Relaxed point defects in Sc2Cu2Mg (P4/mbm)

Each is one defect in a periodic cell, named by the atoms that it adds and removes. Nearby atoms may have rearranged, and its site needn't be the most stable one. Unless it was free, the lattice is the bulk crystal's, which may come from another functional.

One Sc vacancy (Cu24Mg12Sc23), relaxed in r2SCAN:
59
Lattice="-7.3889 -7.3889 0 0 7.3889 10.0083 -14.7778 14.7778 20.0166" pbc="T T T"
Mg -3.715 -3.654 0.081
Cu -4.636 -0.942 3.162
Cu -2.733 0.961 3.443
Sc -4.931 1.151 4.998
Sc -1.137 2.558 4.982
Cu -6.45 2.776 6.615
Mg -3.681 3.709 6.626
Mg -7.374 0.013 6.718
Cu -0.919 4.634 6.73
Sc -6.143 4.941 8.338
Sc -2.544 6.152 8.346
Sc -4.89 1.315 8.36
Sc -8.526 2.558 8.363
Cu -10.122 0.961 9.902
Mg -7.372 0.007 9.973
Mg -7.348 7.368 10.089
Cu -6.415 2.881 10.207
Cu -8.202 4.668 10.207
Cu -4.636 6.447 10.182
Sc -12.209 1.339 11.676
Sc -8.665 2.418 11.676
Sc -9.983 6.173 11.676
Cu -8.202 4.668 13.146
Mg -7.348 7.368 13.263
Cu -10.149 8.323 13.325
Cu -13.844 2.764 13.356
Mg -11.076 3.711 13.38
Cu -12.003 6.469 13.477
Sc -13.572 4.9 14.992
Sc -9.768 6.194 14.992
Sc -12.279 8.704 14.992
Sc -8.617 9.855 15.007
Cu -11.995 6.478 16.554
Mg -14.763 7.402 16.634
Cu -8.308 12.022 16.623
Cu -10.142 8.33 16.739
Cu -13.839 10.164 16.738
Mg -11.07 11.098 16.726
Sc -17.157 6.194 18.368
Sc -12.32 8.539 18.354
Sc -16.006 9.855 18.354
Sc -13.572 12.289 18.368
Cu -12.003 13.858 19.884
Cu -17.538 8.323 20.036
Cu -13.844 10.153 20.005
Mg -11.076 11.1 19.981
Cu -15.708 12.018 20.005
Sc -15.973 9.888 21.685
Sc -13.529 12.332 21.685
Sc -17.133 13.652 21.685
Sc -12.3 15.878 21.685
Cu -21.193 10.27 23.154
Mg -18.493 11.124 23.272
Cu -15.708 12.018 23.365
Mg -14.761 14.785 23.388
Sc -20.92 12.33 25.023
Sc -17.322 13.541 25.015
Cu -17.531 15.719 26.63
Cu -19.384 13.866 26.815

One Mg vacancy (Cu24Mg11Sc24), relaxed in r2SCAN:
59
Lattice="-7.3889 -7.3889 0 0 7.3889 10.0083 -14.7778 14.7778 20.0166" pbc="T T T"
Mg -3.694 -3.694 0
Sc -2.45 -1.174 1.66
Cu -4.609 -0.951 3.332
Cu -2.756 0.942 3.317
Sc -6.193 -2.473 5.011
Sc -4.916 1.196 5.011
Mg -7.389 0 6.598
Cu -6.447 2.756 6.692
Mg -3.694 3.694 6.688
Cu -0.942 4.632 6.692
Sc -9.839 -1.174 8.348
Sc -8.563 2.45 8.348
Sc -6.21 4.937 8.328
Cu -10.233 0.988 10.008
Cu -6.401 2.844 10.008
Mg -11.083 3.694 10.008
Cu -8.352 4.608 10.008
Cu -4.608 6.426 10.008
Mg -7.389 7.389 10.008
Sc -8.563 2.45 11.669
Sc -6.21 4.937 11.688
Sc -9.841 6.21 11.688
Sc -4.937 8.567 11.688
Cu -13.827 2.78 13.34
Mg -11.083 3.694 13.328
Cu -8.34 4.609 13.34
Cu -12.021 6.447 13.325
Mg -7.389 7.389 13.343
Cu -10.169 8.34 13.34
Sc -13.582 4.916 15.006
Sc -9.862 6.193 15.019
Sc -12.305 8.585 15.006
Sc -8.585 9.862 15.019
Cu -11.998 6.438 16.685
Mg -14.778 7.389 16.682
Cu -10.145 8.331 16.7
Cu -13.827 10.169 16.685
Mg -11.083 11.083 16.697
Cu -8.34 11.998 16.685
Sc -17.23 6.21 18.337
Sc -12.326 8.567 18.337
Sc -15.956 9.841 18.337
Sc -13.603 12.328 18.356
Cu -17.558 8.352 20.017
Cu -13.815 10.169 20.017
Cu -15.765 11.934 20.017
Cu -11.934 13.79 20.017
Sc -15.956 9.841 21.696
Sc -13.603 12.328 21.677
Sc -12.328 15.952 21.677
Cu -21.225 10.145 23.333
Mg -18.472 11.083 23.337
Cu -15.72 12.021 23.333
Mg -14.778 14.778 23.427
Sc -17.251 13.582 25.014
Sc -15.974 17.251 25.014
Cu -19.41 13.836 26.708
Cu -17.558 15.729 26.693
Sc -19.717 15.952 28.364

One Cu vacancy (Cu23Mg12Sc24), relaxed in r2SCAN:
59
Lattice="-7.3889 -7.3889 0 0 7.3889 10.0083 -14.7778 14.7778 20.0166" pbc="T T T"
Sc -2.528 -1.223 1.667
Cu -2.771 0.924 3.325
Cu -4.628 -0.933 3.424
Sc -4.914 1.232 5.011
Sc -1.201 2.493 5.005
Mg -7.397 -0.006 6.677
Cu -6.458 2.769 6.699
Mg -3.696 3.696 6.677
Cu -0.941 4.628 6.703
Sc -9.917 -1.223 8.341
Sc -8.591 2.493 8.339
Sc -6.143 4.941 8.327
Cu -10.137 0.946 10.008
Cu -6.437 2.808 10.008
Mg -11.101 3.671 10.008
Cu -8.275 4.646 10.008
Mg -0.023 7.371 10.008
Sc -8.591 2.493 11.677
Sc -6.143 4.941 11.689
Sc -9.887 6.167 11.673
Sc -4.917 8.555 11.675
Cu -13.844 2.754 13.313
Mg -11.089 3.687 13.34
Cu -8.314 4.626 13.318
Mg -7.388 7.387 13.339
Cu -12.02 6.452 13.381
Cu -10.156 8.316 13.352
Sc -13.587 4.885 15.006
Sc -9.852 6.17 15.006
Sc -12.302 8.621 15.006
Sc -8.59 9.882 15.012
Cu -12.017 6.456 16.593
Mg -14.776 7.387 16.686
Cu -10.159 8.313 16.692
Cu -13.844 10.143 16.712
Mg -11.089 11.075 16.685
Cu -8.314 12.015 16.707
Sc -12.306 8.555 18.35
Sc -17.276 6.167 18.352
Sc -16 9.861 18.353
Sc -13.573 12.288 18.362
Mg -14.866 7.408 20.017
Cu -17.557 8.304 20.017
Cu -13.844 10.117 20.017
Mg -18.453 10.995 20.017
Cu -15.744 12.017 20.017
Cu -12.029 13.832 20.017
Sc -16 9.861 21.68
Sc -13.573 12.288 21.671
Sc -12.306 15.974 21.681
Cu -21.235 10.158 23.326
Mg -18.474 11.085 23.347
Cu -15.718 12.017 23.321
Mg -14.786 14.772 23.348
Sc -20.976 12.274 25.027
Sc -17.24 13.559 25.027
Cu -19.409 13.841 26.652
Cu -17.545 15.705 26.681
Sc -19.695 15.974 28.36
